Relaxed structures from a DFT study of these cases:
- Sn on Ga's site with added F near the interface of amorphous SiO2 on amorphous InGaZnO4 (model 2)
- Sn on Ga's site near the interface of amorphous SiO2 on amorphous InGaZnO4 (model 2)

They can include metastable forms and reference structures, such as a clean host or a free molecule. Learned potentials proposed many of the starting structures, and made any amorphous part.

A periodic cell (FGa19In20O150Si35SnZn20, charge +1, net moment 1 μB), relaxed in r2SCAN:
246
Lattice="11 0 0 0 11 0 0 0 26.7144" pbc="T T T"
In 10.986 9.03 0.048
In 8.405 5.793 0.09
O 3.524 9.047 0.141
Zn 9.023 1.165 0.223
O 6.988 1.459 0.164
O 7.248 3.958 0.542
Zn 10.734 3.517 0.602
O 6.709 6.911 0.739
Zn 5.877 0.17 0.94
O 6.774 9.482 0.907
O 9.733 10.546 0.983
Ga 2.538 10.506 1.076
Zn 2.656 7.554 1.218
O 9.73 7.81 1.288
Zn 2.361 2.546 1.701
O 3.949 6.242 1.694
O 4.213 0.06 1.774
O 9.557 2.417 1.812
O 1.448 9.165 1.809
O 1.026 4.069 2.01
O 1.597 0.845 2.124
O 9.08 5.332 2.098
In 8.483 9.238 2.245
Zn 10.7 6.561 2.348
Zn 10.545 0.721 2.435
In 7.89 3.446 2.577
In 5.713 6.676 2.579
O 1.475 6.821 2.947
O 3.506 3.31 2.987
In 2.824 5.235 3.176
O 6.594 2.022 3.368
O 7.461 7.66 3.439
Ga 4.548 10.275 3.436
O 8.925 10.836 3.529
O 6.745 5.082 3.626
Ga 1.631 8.57 3.629
O 3.533 8.765 3.731
In 0.038 3.584 3.765
Ga 8.483 6 3.824
O 6.337 10.21 3.778
Zn 4.811 2.401 4.024
Zn 1.898 0.762 4.151
O 0.198 1.633 4.303
Ga 7.356 0.685 4.416
O 9.141 4.065 4.406
O 4.415 6.255 4.425
O 10.048 6.752 4.434
O 3.808 0.635 4.466
O 0.889 9.986 4.596
Zn 10.067 0.096 5.148
O 1.522 4.623 5.082
Zn 6.878 8.694 5.095
Ga 5.729 5.15 5.301
Ga 3.72 7.713 5.473
O 4.57 3.649 5.619
O 1.792 7.763 5.556
O 8.615 1.345 5.662
O 5.032 9.011 6.001
Ga 2.758 3.645 6.133
In 0.24 6.313 6.106
O 6.653 6.749 6.074
O 8.289 9.602 6.088
O 6.135 1.011 6.216
In 9.019 3.243 6.416
O 7.036 4.235 6.379
Ga 1.065 9.463 6.436
In 4.291 0.07 6.46
O 2.48 1.819 6.483
O 10.98 10.964 6.921
O 9.561 5.292 7.117
O 3.991 6.687 7.072
Zn 6.081 2.747 7.244
Ga 7.76 5.818 7.249
O 2.668 9.896 7.221
Zn 7.795 0.403 7.276
Ga 0.871 1.47 7.423
O 10.845 8.322 7.431
O 10.861 2.997 7.452
Zn 5.618 7.742 7.493
Ga 9.028 8.86 7.559
O 2.799 4.122 7.909
O 7.923 2.295 8.144
O 1.055 6.102 8.19
O 8.185 7.412 8.306
Ga 2.949 5.952 8.359
O 4.482 0.547 8.569
Zn 3.338 2.326 8.621
Zn 10.995 4.492 8.715
O 8.297 10.127 8.776
O 7.133 5.288 8.962
O 1.679 1.398 9.111
O 5.235 3.083 9.052
O 5.371 8.63 9.122
In 3.541 9.664 9.082
Ga 0.618 7.801 9.206
O 2.559 7.763 9.564
Ga 8.578 2.704 9.798
Ga 8.639 6.194 9.794
Ga 5.676 4.708 9.884
O 4.062 5.681 9.906
O 9.934 1.488 10.036
O 0.433 9.551 10.03
Zn 9.766 10.566 10
O 9.378 4.403 10.164
O 10.286 7.043 10.206
In 5.473 1.355 10.343
In 7.012 8.986 10.317
Ga 0.628 1.944 10.492
O 0.857 3.806 10.713
O 7.381 2.117 11.109
O 3.349 10.517 11.057
O 3.597 0.954 11.248
Ga 3.687 7.166 11.161
O 7.853 7.19 11.155
Sn 2.861 3.962 11.363
O 6.062 10.585 11.355
O 8.738 9.774 11.541
O 6.178 4.905 11.621
F 4.68 2.982 11.721
In 1.395 10.071 11.787
Zn 10.458 4.676 11.93
O 5.255 7.913 11.952
O 0.784 1.069 12.089
In 9.648 7.955 12.214
O 2.993 5.78 12.295
O 2.655 8.336 12.274
In 7.597 0.367 12.532
Zn 6.871 3.434 12.645
O 10.778 6.319 12.809
In 6.71 6.485 12.818
In 4.351 9.662 12.887
Zn 1.444 7.069 13.218
O 2.478 3.461 13.275
O 0.286 9.054 13.389
O 6.345 1.872 13.592
O 10.29 3.477 13.603
O 8.049 4.767 13.59
O 8.202 7.631 13.824
O 2.433 10.511 13.803
O 9.046 0.705 13.863
In 0.894 2.115 13.86
O 5.653 10.524 14.207
In 3.399 5.037 14.289
O 5.257 6.173 14.405
Si 1.151 9.874 14.543
Si 9.143 4.106 14.61
Si 5.669 1.036 14.806
O 0.197 0.094 15.057
O 2.145 6.509 15.097
O 4.188 1.58 15.202
Si 9.546 10.996 15.191
Si 8.183 8.121 15.369
O 8.974 9.514 15.393
O 8.304 3.028 15.48
O 1.683 2.567 15.646
O 4.033 8.219 15.575
Si 5.303 7.206 15.689
O 9.864 5.017 15.766
O 6.6 8.13 15.752
O 1.475 8.938 15.804
O 6.601 1.152 16.138
Si 3.18 2.427 16.124
Si 2.538 7.763 16.074
O 3.898 3.995 16.16
O 9.207 0.803 16.537
O 8.864 7.232 16.508
Si 7.998 1.868 16.555
O 5.11 6.228 16.962
Si 9.405 5.837 17.093
Si 4.67 4.753 17.444
O 3.139 1.927 17.638
O 2.598 7.507 17.647
O 5.93 3.892 17.882
O 8.239 5.08 17.919
O 7.999 2.436 18.061
O 10.568 6.177 18.162
O 0.739 0.78 18.398
Si 7.413 3.849 18.552
O 3.636 4.839 18.652
Si 2.007 1.767 18.779
O 1.397 3.187 19.247
Si 2.589 7.919 19.218
O 9.864 9.771 19.256
O 3.006 9.455 19.47
Si 10.85 0.049 19.561
Si 10.859 6.552 19.721
O 1.13 7.542 19.772
O 2.893 1.085 19.952
O 3.644 7.036 20.042
O 7.387 3.893 20.158
Si 3.794 5.444 20.16
O 9.925 1.137 20.349
O 9.689 7.425 20.443
O 0.132 5.149 20.506
Si 2.561 10.613 20.527
Si 9.287 8.988 20.606
O 0.964 10.51 20.621
Si 1.256 3.984 20.654
O 5.257 5.228 20.727
O 2.655 4.718 21.034
O 7.694 9.048 20.965
Si 6.492 4.455 21.389
Si 9.388 0.593 21.79
O 0.978 2.856 21.778
O 9.82 9.982 21.835
O 7.765 0.543 21.884
O 3.189 10.514 21.983
Si 7.233 10.018 22.215
O 5.872 3.242 22.256
O 7.318 5.492 22.276
O 5.641 9.882 22.308
O 10.029 1.517 22.945
Si 4.4 10.618 23.022
Si 0.453 2.264 23.178
O 4.886 1.104 23.413
O 9.603 4.99 23.408
O 8.812 7.413 23.374
Si 8.25 5.892 23.53
Si 5.313 2.636 23.623
O 7.831 9.743 23.707
O 1.379 1.219 24.026
O 3.955 3.372 24.188
O 0.464 3.481 24.227
O 0.931 6.008 24.276
Si 8.864 8.683 24.379
O 3.881 9.913 24.37
Si 10.768 4.896 24.495
O 6.465 2.838 24.761
O 3.21 7.345 24.804
O 10.303 9.191 24.831
O 7.549 5.653 24.938
Si 2.046 6.374 25.388
O 5.579 8.319 25.444
Si 3.997 8.656 25.363
Si 1.203 1.267 25.65
Si 3.463 3.529 25.716
O 8.16 8.207 25.796
O 2.742 4.96 25.921
O 10.232 4.913 26.051
O 10.787 1.834 26.203
O 2.383 2.359 26.255
O 1.525 10.803 26.25
Si 6.37 2.921 26.379
Si 6.732 8.254 26.541
O 1.291 7.15 26.592
O 4.761 3.187 26.677

A periodic cell (FGa19In20O150Si35SnZn20, charge +2), relaxed in r2SCAN:
246
Lattice="11 0 0 0 11 0 0 0 26.7144" pbc="T T T"
In 10.982 9.01 0.028
In 8.426 5.803 0.101
O 3.523 9.02 0.141
Zn 9.033 1.149 0.21
O 7.004 1.464 0.163
Zn 10.749 3.505 0.581
O 7.256 3.961 0.555
O 6.717 6.905 0.749
Zn 5.875 0.167 0.895
O 6.755 9.47 0.908
O 9.728 10.523 0.976
Ga 2.539 10.481 1.058
Zn 2.656 7.528 1.206
O 9.721 7.779 1.267
Zn 2.377 2.522 1.674
O 3.943 6.216 1.704
O 4.218 0.046 1.751
O 9.592 2.409 1.837
O 1.45 9.144 1.805
O 1.047 4.054 1.991
O 1.601 0.823 2.113
O 9.094 5.312 2.112
In 8.473 9.208 2.227
Zn 10.7 6.55 2.342
Zn 10.557 0.68 2.413
In 7.894 3.422 2.567
In 5.712 6.644 2.576
O 3.482 3.267 3.014
O 1.467 6.799 2.96
In 2.809 5.201 3.164
O 6.607 1.992 3.365
O 7.456 7.627 3.444
Ga 4.555 10.239 3.396
O 8.933 10.787 3.528
O 6.746 5.051 3.627
Ga 1.645 8.55 3.618
In 0.021 3.534 3.708
O 3.544 8.734 3.743
Ga 8.485 5.974 3.827
O 6.335 10.166 3.786
Zn 4.82 2.361 4.002
Zn 1.913 0.736 4.127
O 0.219 1.606 4.316
O 3.819 0.591 4.447
Ga 7.365 0.642 4.399
O 9.152 4.046 4.409
O 4.404 6.208 4.447
O 10.031 6.752 4.451
O 0.902 9.953 4.599
Zn 10.095 0.07 5.126
O 1.507 4.591 5.075
Zn 6.88 8.65 5.091
Ga 5.737 5.107 5.295
Ga 3.717 7.658 5.49
O 8.629 1.298 5.646
O 4.585 3.603 5.622
O 1.797 7.726 5.575
O 5.04 8.939 6.022
Ga 2.76 3.611 6.094
In 0.244 6.281 6.077
O 6.649 6.691 6.098
O 8.264 9.553 6.121
O 6.154 0.95 6.189
In 9.03 3.194 6.388
O 7.056 4.19 6.38
Ga 1.065 9.427 6.437
In 4.319 10.981 6.413
O 2.499 1.784 6.476
O 10.983 10.93 6.92
O 9.559 5.256 7.141
O 3.984 6.65 7.133
Zn 6.095 2.684 7.176
O 2.67 9.855 7.221
Zn 7.818 0.346 7.253
Ga 7.739 5.75 7.28
Ga 0.879 1.436 7.4
O 10.853 2.95 7.453
Zn 5.634 7.69 7.511
O 10.842 8.296 7.455
Ga 9.022 8.805 7.576
O 2.772 4.064 7.886
O 7.949 2.238 8.134
O 1.045 6.093 8.208
O 8.16 7.357 8.325
Ga 2.913 5.871 8.355
O 4.519 0.464 8.515
Zn 3.376 2.238 8.487
Zn 10.934 4.502 8.622
O 8.31 10.081 8.798
O 5.247 3.023 8.953
O 7.093 5.235 9.026
O 1.712 1.383 9.087
In 3.554 9.615 9.066
Ga 0.605 7.785 9.226
O 5.359 8.535 9.164
O 2.573 7.724 9.63
Ga 8.599 2.67 9.778
Ga 8.626 6.166 9.81
Ga 5.629 4.589 9.919
O 3.863 5.456 10.025
Zn 9.769 10.559 10.017
O 9.972 1.489 10.077
O 0.438 9.533 10.061
In 5.501 1.29 10.242
O 9.429 4.374 10.165
O 10.259 7.036 10.215
In 7.021 8.951 10.318
Ga 0.688 1.953 10.461
O 1.024 3.821 10.687
O 3.375 10.489 11.036
O 7.35 2.135 11.072
O 3.633 0.927 11.181
O 7.833 7.144 11.178
Ga 3.644 7.272 11.214
F 4.347 3.066 11.286
O 6.071 10.567 11.326
Sn 2.801 4.254 11.445
O 8.73 9.758 11.559
O 6.017 4.85 11.696
In 1.405 10.116 11.797
Zn 10.434 4.703 11.924
O 5.244 7.925 11.969
O 0.846 1.127 12.077
In 9.634 7.951 12.229
O 2.655 8.432 12.347
O 2.97 5.957 12.427
In 7.549 0.355 12.541
Zn 6.953 3.444 12.636
O 10.819 6.343 12.79
In 6.676 6.471 12.826
In 4.35 9.714 12.907
O 2.56 3.542 13.281
Zn 1.409 7.185 13.338
O 0.302 9.086 13.428
O 6.247 1.932 13.516
O 8.134 4.784 13.493
O 10.363 3.515 13.592
O 9.008 0.771 13.828
O 8.184 7.62 13.831
O 2.421 10.616 13.817
In 0.968 2.142 13.854
O 5.68 10.586 14.187
In 3.387 5.111 14.402
O 5.264 6.212 14.448
Si 9.198 4.149 14.58
Si 1.155 9.95 14.564
Si 5.646 1.11 14.781
O 0.174 0.171 15.026
Si 9.521 0.053 15.151
O 4.16 1.614 15.2
O 2.128 6.59 15.17
O 8.966 9.561 15.321
O 8.323 3.084 15.428
Si 8.191 8.158 15.364
O 1.706 2.685 15.629
O 4.048 8.277 15.595
O 9.876 5.079 15.739
Si 5.315 7.26 15.725
O 6.616 8.176 15.776
O 1.506 9.042 15.838
O 6.59 1.262 16.094
Si 3.185 2.473 16.147
Si 2.553 7.854 16.131
O 3.924 4.03 16.2
O 9.176 0.844 16.502
Si 8 1.942 16.525
O 8.908 7.298 16.501
O 5.101 6.283 16.994
Si 9.429 5.891 17.084
Si 4.679 4.806 17.49
O 3.114 1.935 17.64
O 2.624 7.592 17.695
O 5.944 3.952 17.913
O 8.25 5.141 17.897
O 8.021 2.509 18.026
O 10.595 6.208 18.154
O 0.727 0.798 18.41
Si 7.438 3.912 18.556
O 3.623 4.878 18.674
Si 1.991 1.786 18.796
O 1.387 3.212 19.249
Si 2.598 7.956 19.281
O 9.867 9.782 19.258
O 3.018 9.485 19.547
Si 10.839 0.067 19.576
Si 10.862 6.573 19.726
O 1.131 7.563 19.801
O 2.887 1.119 19.966
O 3.645 7.053 20.093
O 7.421 3.943 20.16
Si 3.784 5.458 20.197
O 9.898 1.148 20.352
O 9.676 7.435 20.431
O 0.12 5.166 20.505
Si 9.274 8.998 20.602
O 0.954 10.551 20.647
Si 2.552 10.66 20.572
Si 1.24 3.998 20.662
O 5.25 5.213 20.739
O 7.68 9.055 20.952
O 2.639 4.728 21.056
Si 6.501 4.461 21.397
Si 9.365 0.598 21.793
O 0.952 2.864 21.776
O 9.802 9.987 21.834
O 7.743 0.545 21.886
O 3.169 10.592 22.033
O 5.903 3.226 22.248
Si 7.211 10.018 22.204
O 7.298 5.506 22.299
O 5.617 9.883 22.291
O 10.011 1.516 22.951
Si 4.407 10.632 23.043
Si 0.437 2.26 23.175
O 9.589 4.982 23.412
O 8.817 7.414 23.38
O 4.936 1.097 23.461
Si 8.246 5.898 23.543
Si 5.345 2.638 23.626
O 7.804 9.735 23.698
O 1.37 1.214 24.016
O 3.978 3.37 24.179
O 0.453 3.47 24.234
O 0.924 5.998 24.267
Si 8.851 8.691 24.373
O 3.893 9.911 24.386
Si 10.76 4.888 24.492
O 6.492 2.866 24.764
O 3.199 7.338 24.79
O 10.288 9.211 24.823
O 7.555 5.667 24.958
Si 2.042 6.36 25.375
O 5.572 8.285 25.443
Si 3.995 8.638 25.357
Si 1.208 1.253 25.638
Si 3.473 3.521 25.703
O 8.156 8.221 25.798
O 2.744 4.948 25.91
O 10.236 4.907 26.054
O 10.795 1.816 26.209
O 2.394 2.344 26.243
O 1.526 10.786 26.238
Si 6.383 2.93 26.379
Si 6.725 8.241 26.537
O 1.288 7.133 26.586
O 4.768 3.181 26.675

A periodic cell (FGa19In20O150Si35SnZn20), relaxed in r2SCAN:
246
Lattice="11 0 0 0 11 0 0 0 26.7144" pbc="T T T"
In 8.396 5.797 0.09
In 10.984 9.049 0.064
O 3.512 9.071 0.14
Zn 9.017 1.176 0.234
O 6.979 1.462 0.16
O 7.24 3.965 0.531
Zn 10.72 3.53 0.614
O 6.702 6.923 0.734
O 6.786 9.498 0.908
Zn 5.887 0.188 0.988
O 9.736 10.563 0.993
Ga 2.531 10.536 1.101
Zn 2.649 7.58 1.229
O 9.723 7.828 1.293
Zn 2.341 2.565 1.729
O 3.946 6.266 1.681
O 4.213 0.068 1.787
O 9.53 2.428 1.789
O 1.433 9.188 1.808
O 1.006 4.087 2.018
O 9.067 5.345 2.09
O 1.605 0.864 2.155
In 8.482 9.255 2.264
Zn 10.69 6.577 2.359
Zn 10.545 0.748 2.452
In 7.881 3.459 2.582
In 5.708 6.691 2.58
O 3.529 3.355 2.949
O 1.475 6.85 2.933
In 2.824 5.265 3.181
O 6.582 2.028 3.353
O 7.457 7.673 3.442
Ga 4.54 10.295 3.461
O 8.91 10.86 3.532
O 6.733 5.096 3.624
Ga 1.607 8.6 3.635
O 3.512 8.789 3.717
In 0.033 3.629 3.793
Ga 8.474 6.008 3.829
O 6.337 10.228 3.766
Zn 4.802 2.428 4.016
Zn 1.887 0.835 4.248
O 0.146 1.659 4.265
Ga 7.341 0.708 4.43
O 9.118 4.083 4.401
O 4.413 6.288 4.407
O 10.054 6.755 4.415
O 3.823 0.666 4.472
O 0.875 10.026 4.598
O 1.518 4.655 5.076
Zn 6.863 8.716 5.104
Zn 10.044 0.116 5.157
Ga 5.706 5.171 5.307
O 1.768 7.793 5.54
Ga 3.704 7.755 5.452
O 4.543 3.67 5.594
O 8.603 1.38 5.665
O 5.014 9.056 5.981
Ga 2.742 3.645 6.135
In 0.224 6.332 6.125
O 6.629 6.778 6.074
O 8.294 9.62 6.074
O 6.134 1.036 6.23
O 2.361 1.825 6.323
In 9.01 3.28 6.435
O 7.005 4.256 6.383
Ga 1.047 9.493 6.437
In 4.274 0.134 6.489
O 10.956 10.99 6.927
O 3.967 6.719 7.022
O 9.532 5.33 7.072
Ga 7.741 5.851 7.245
O 2.656 9.934 7.2
Zn 7.798 0.433 7.291
Zn 6.088 2.765 7.289
Ga 0.858 1.502 7.417
O 10.837 8.337 7.424
O 10.858 3.042 7.464
Zn 5.578 7.772 7.49
Ga 9.016 8.883 7.559
O 2.826 4.138 7.896
O 7.936 2.319 8.145
O 1.052 6.096 8.188
Ga 2.959 5.988 8.343
O 8.185 7.435 8.308
O 4.434 0.62 8.592
Zn 0.068 4.463 8.815
O 8.288 10.147 8.77
Zn 3.317 2.466 8.866
O 7.149 5.304 8.951
O 1.661 1.418 9.094
O 5.292 3.102 9.1
O 5.386 8.736 9.077
In 3.521 9.704 9.068
Ga 0.621 7.816 9.198
O 2.537 7.803 9.526
Ga 8.573 2.724 9.809
O 4.204 5.885 9.768
Ga 8.652 6.202 9.782
Ga 5.677 4.763 9.873
O 9.909 1.48 10.039
O 0.437 9.57 10.014
Zn 9.766 10.561 9.983
O 9.348 4.422 10.168
O 10.295 7.058 10.206
In 6.989 8.984 10.345
In 5.463 1.369 10.411
Ga 0.604 1.935 10.495
O 0.788 3.782 10.72
O 7.403 2.112 11.127
Ga 3.715 7.143 11.137
O 3.358 10.468 11.064
O 7.858 7.181 11.155
O 3.58 0.908 11.278
Sn 2.923 3.807 11.318
O 6.084 10.597 11.408
O 8.75 9.757 11.531
O 6.117 4.892 11.63
In 1.401 10.042 11.783
Zn 10.473 4.646 11.936
O 5.281 7.918 11.938
F 4.827 2.797 12.013
O 0.782 1.04 12.084
O 3.028 5.718 12.219
In 9.659 7.94 12.215
O 2.662 8.287 12.257
In 7.692 0.388 12.51
Zn 6.781 3.388 12.663
O 10.77 6.295 12.818
In 6.721 6.457 12.808
In 4.368 9.646 12.889
Zn 1.48 6.975 13.14
O 2.433 3.445 13.26
O 0.273 9.049 13.369
O 10.252 3.454 13.616
O 7.985 4.724 13.623
O 6.497 1.776 13.687
In 0.869 2.104 13.849
O 8.213 7.602 13.828
O 2.444 10.456 13.802
O 9.153 0.678 13.856
In 3.43 4.994 14.211
O 5.617 10.453 14.281
O 5.266 6.146 14.392
Si 1.158 9.823 14.534
Si 9.102 4.073 14.618
Si 5.712 0.964 14.847
O 0.234 0.033 15.114
O 2.167 6.439 15.063
O 4.24 1.577 15.196
Si 9.585 10.968 15.205
Si 8.182 8.103 15.368
O 8.953 9.505 15.395
O 8.294 2.994 15.521
O 1.693 2.489 15.638
O 4.032 8.172 15.579
Si 5.308 7.169 15.68
O 9.831 4.998 15.764
O 6.601 8.095 15.755
O 1.466 8.856 15.777
Si 2.537 7.69 16.043
Si 3.198 2.397 16.098
O 3.894 3.975 16.139
O 6.613 1.077 16.21
O 9.232 0.778 16.549
O 8.867 7.228 16.521
Si 8.006 1.823 16.584
O 5.131 6.188 16.956
Si 9.387 5.82 17.09
Si 4.675 4.714 17.42
O 3.16 1.917 17.625
O 2.585 7.447 17.625
O 5.93 3.846 17.872
O 8.223 5.066 17.923
O 8.016 2.408 18.088
O 10.555 6.146 18.162
O 0.751 0.763 18.386
Si 7.41 3.822 18.549
O 3.652 4.808 18.641
Si 2.024 1.75 18.757
O 1.409 3.165 19.24
Si 2.584 7.89 19.183
O 9.868 9.76 19.252
O 3.002 9.43 19.432
Si 10.863 0.035 19.547
Si 10.859 6.532 19.713
O 1.128 7.525 19.756
O 2.906 1.059 19.932
O 3.641 7.019 20.018
Si 3.803 5.428 20.14
O 7.38 3.88 20.157
O 9.945 1.126 20.341
O 9.696 7.412 20.444
O 0.142 5.132 20.502
Si 2.572 10.585 20.498
Si 1.269 3.966 20.643
Si 9.297 8.978 20.605
O 0.975 10.486 20.605
O 5.262 5.236 20.724
O 2.667 4.704 21.02
O 7.705 9.042 20.967
Si 6.493 4.455 21.385
Si 9.404 0.587 21.78
O 0.994 2.842 21.772
O 9.833 9.975 21.83
O 7.78 0.54 21.869
O 3.206 10.48 21.952
Si 7.247 10.019 22.213
O 5.865 3.251 22.257
O 7.326 5.492 22.268
O 5.656 9.885 22.311
O 10.039 1.516 22.935
Si 4.401 10.614 23.008
Si 0.461 2.265 23.175
O 4.869 1.11 23.385
O 9.61 5.002 23.401
O 8.809 7.421 23.371
Si 8.253 5.897 23.526
Si 5.3 2.638 23.62
O 7.847 9.755 23.706
O 1.381 1.224 24.032
O 3.946 3.374 24.188
O 0.468 3.492 24.212
O 0.935 6.018 24.278
Si 8.869 8.687 24.383
O 3.875 9.919 24.357
Si 10.772 4.905 24.494
O 6.455 2.831 24.755
O 3.212 7.359 24.808
O 10.309 9.188 24.837
O 7.549 5.655 24.93
Si 2.047 6.389 25.394
O 5.576 8.346 25.45
Si 3.991 8.675 25.37
Si 1.198 1.283 25.657
Si 3.457 3.538 25.72
O 8.155 8.21 25.791
O 2.744 4.973 25.918
O 10.228 4.92 26.044
O 10.779 1.852 26.192
O 2.373 2.377 26.255
O 1.522 10.824 26.264
Si 6.364 2.921 26.376
Si 6.732 8.272 26.545
O 1.289 7.165 26.593
O 4.757 3.193 26.671

A periodic cell (FGa19In20O150Si35SnZn20, charge +2), relaxed in r2SCAN:
246
Lattice="11 0 0 0 11 0 0 0 26.7144" pbc="T T T"
In 10.996 9.01 0.024
In 8.439 5.814 0.103
O 3.527 9.019 0.14
Zn 9.046 1.148 0.212
O 7.016 1.468 0.168
Zn 10.756 3.507 0.579
O 7.263 3.967 0.556
O 6.721 6.908 0.75
Zn 5.885 0.17 0.899
O 6.764 9.472 0.908
O 9.743 10.52 0.971
Ga 2.55 10.483 1.061
Zn 2.666 7.523 1.204
O 9.729 7.771 1.257
Zn 2.386 2.524 1.669
O 3.953 6.209 1.704
O 4.23 0.043 1.755
O 9.6 2.409 1.835
O 1.456 9.146 1.801
O 1.053 4.055 1.99
O 1.62 0.825 2.12
O 9.101 5.312 2.112
In 8.484 9.202 2.219
Zn 10.712 6.551 2.342
Zn 10.579 0.679 2.407
In 7.902 3.424 2.562
In 5.72 6.636 2.58
O 3.49 3.263 3.014
O 1.482 6.802 2.951
In 2.817 5.199 3.166
O 6.62 1.99 3.366
O 7.464 7.621 3.443
Ga 4.569 10.24 3.404
O 8.951 10.785 3.512
O 6.755 5.049 3.646
Ga 1.661 8.554 3.613
In 0.028 3.532 3.709
O 3.562 8.729 3.731
Ga 8.495 5.974 3.828
O 6.352 10.166 3.783
Zn 4.832 2.36 4.003
Zn 1.935 0.757 4.15
O 0.219 1.601 4.302
Ga 7.391 0.633 4.376
O 9.155 4.051 4.407
O 10.047 6.748 4.443
O 3.847 0.589 4.46
O 4.418 6.208 4.452
O 0.928 9.96 4.601
Zn 10.107 0.059 5.115
O 1.517 4.593 5.066
Zn 6.877 8.643 5.088
Ga 5.74 5.105 5.313
Ga 3.728 7.661 5.484
O 8.633 1.296 5.631
O 4.595 3.594 5.615
O 1.814 7.727 5.56
O 5.045 8.947 6.017
Ga 2.769 3.595 6.077
In 0.262 6.285 6.071
O 6.646 6.701 6.132
O 8.301 9.526 6.069
O 6.163 0.939 6.244
O 2.471 1.769 6.419
In 9.012 3.209 6.372
O 7.04 4.199 6.429
Ga 1.094 9.43 6.435
In 4.317 10.998 6.445
O 10.99 10.922 6.916
O 9.545 5.293 7.145
O 3.979 6.65 7.134
Zn 7.856 0.344 7.24
Zn 6.12 2.662 7.233
O 2.695 9.836 7.235
Ga 7.73 5.768 7.315
Ga 0.864 1.458 7.365
O 10.85 2.981 7.387
O 10.881 8.268 7.434
Zn 5.598 7.711 7.522
Ga 9.078 8.785 7.51
O 2.802 4.049 7.864
O 8.002 2.243 8.126
O 1.061 6.079 8.209
Ga 2.929 5.851 8.364
O 8.179 7.397 8.374
Zn 3.363 2.26 8.531
O 4.469 0.509 8.566
Zn 10.935 4.5 8.589
O 8.443 10.089 8.718
O 5.316 2.991 9.032
O 1.638 1.468 9.054
O 7.11 5.258 9.084
In 3.545 9.6 9.102
Ga 0.633 7.766 9.236
O 5.383 8.56 9.184
O 2.607 7.661 9.656
Ga 8.614 2.695 9.775
Ga 8.682 6.16 9.827
Ga 5.658 4.572 9.931
Zn 9.905 10.55 9.918
O 3.888 5.392 10.006
O 0.557 9.529 9.999
O 9.48 4.385 10.121
O 9.957 1.493 10.175
In 7.189 8.922 10.163
In 5.478 1.238 10.304
O 10.292 7.035 10.252
Ga 0.693 2.002 10.488
F 3.606 2.496 10.818
O 1.054 3.858 10.77
O 3.007 10.744 10.778
O 6.525 10.654 11.029
O 7.36 2.282 11.083
O 7.8 7.096 11.185
Ga 3.597 7.32 11.275
Sn 2.905 4.245 11.441
O 8.947 9.717 11.508
O 4.113 0.087 11.659
O 5.68 4.679 11.794
Zn 10.538 4.727 11.874
In 1.328 10.114 11.864
O 0.884 1.166 12.104
O 5.175 7.917 12.075
In 9.597 7.913 12.295
In 7.818 0.441 12.358
O 2.881 5.975 12.42
O 2.601 8.472 12.4
Zn 6.892 3.398 12.703
In 6.59 6.43 12.794
O 10.77 6.327 12.858
In 4.229 9.603 13.246
O 2.73 3.495 13.263
O 6.259 1.772 13.438
O 8.058 4.79 13.44
Zn 1.364 7.175 13.376
O 0.252 9.074 13.501
O 10.357 3.575 13.574
O 9.104 0.859 13.804
In 0.96 2.192 13.848
O 8.098 7.598 13.839
O 2.349 10.601 13.936
In 3.382 5.103 14.4
O 5.632 10.501 14.378
Si 9.163 4.203 14.529
O 5.251 6.178 14.474
Si 1.081 9.928 14.658
Si 5.64 1.064 14.774
O 0.128 0.146 15.141
O 4.157 1.647 15.144
Si 9.479 0.094 15.153
O 2.098 6.549 15.197
O 8.822 9.635 15.233
Si 8.129 8.195 15.348
O 8.303 3.121 15.372
O 3.999 8.25 15.548
O 1.709 2.753 15.597
O 9.797 5.153 15.696
Si 5.283 7.239 15.738
O 6.575 8.154 15.826
O 1.445 8.983 15.905
O 6.544 1.365 16.093
Si 3.186 2.476 16.115
O 3.914 4.029 16.217
Si 2.517 7.813 16.155
O 9.103 0.878 16.495
Si 7.968 2.016 16.503
O 8.939 7.407 16.483
O 5.04 6.291 17.016
Si 9.387 5.967 17.052
Si 4.642 4.806 17.511
O 3.079 1.894 17.589
O 2.658 7.568 17.714
O 5.919 3.978 17.942
O 8.175 5.252 17.857
O 8.045 2.615 17.991
O 10.564 6.214 18.13
O 0.709 0.776 18.401
Si 7.428 3.992 18.543
O 3.59 4.869 18.699
Si 1.979 1.762 18.769
O 1.385 3.189 19.231
Si 2.593 7.937 19.299
O 9.863 9.763 19.262
Si 10.831 0.051 19.578
O 3.015 9.466 19.561
Si 10.843 6.559 19.705
O 1.114 7.549 19.781
O 2.888 1.102 19.933
O 7.439 4.012 20.147
O 3.62 7.034 20.135
Si 3.759 5.438 20.224
O 9.888 1.132 20.352
O 9.664 7.416 20.427
O 0.104 5.144 20.467
Si 1.22 3.973 20.645
Si 9.267 8.981 20.604
O 0.953 10.549 20.648
Si 2.551 10.656 20.569
O 5.225 5.191 20.764
O 7.673 9.038 20.956
O 2.611 4.701 21.072
Si 6.508 4.475 21.4
Si 9.357 0.582 21.794
O 0.921 2.839 21.756
O 9.797 9.972 21.834
O 7.736 0.531 21.879
O 3.172 10.614 22.029
O 5.949 3.216 22.246
Si 7.204 10.006 22.205
O 7.286 5.529 22.309
O 5.611 9.87 22.291
O 10.002 1.497 22.955
Si 4.41 10.636 23.042
Si 0.426 2.248 23.168
O 9.587 4.987 23.407
O 8.827 7.42 23.383
O 4.957 1.095 23.456
Si 8.247 5.907 23.547
Si 5.372 2.636 23.621
O 7.801 9.734 23.7
O 1.369 1.211 24.01
O 4.004 3.371 24.169
O 0.448 3.467 24.216
O 0.928 5.994 24.262
Si 8.854 8.697 24.375
O 3.892 9.917 24.385
Si 10.762 4.886 24.484
O 6.514 2.863 24.765
O 3.203 7.343 24.783
O 10.291 9.22 24.824
O 7.562 5.674 24.964
Si 2.05 6.359 25.367
O 5.575 8.291 25.441
Si 3.998 8.642 25.354
Si 1.218 1.255 25.633
Si 3.49 3.521 25.691
O 8.16 8.225 25.799
O 2.759 4.948 25.894
O 10.242 4.905 26.047
O 10.807 1.82 26.209
O 2.407 2.347 26.23
O 1.539 10.791 26.238
Si 6.396 2.932 26.379
Si 6.728 8.243 26.537
O 1.298 7.13 26.581
O 4.78 3.182 26.668
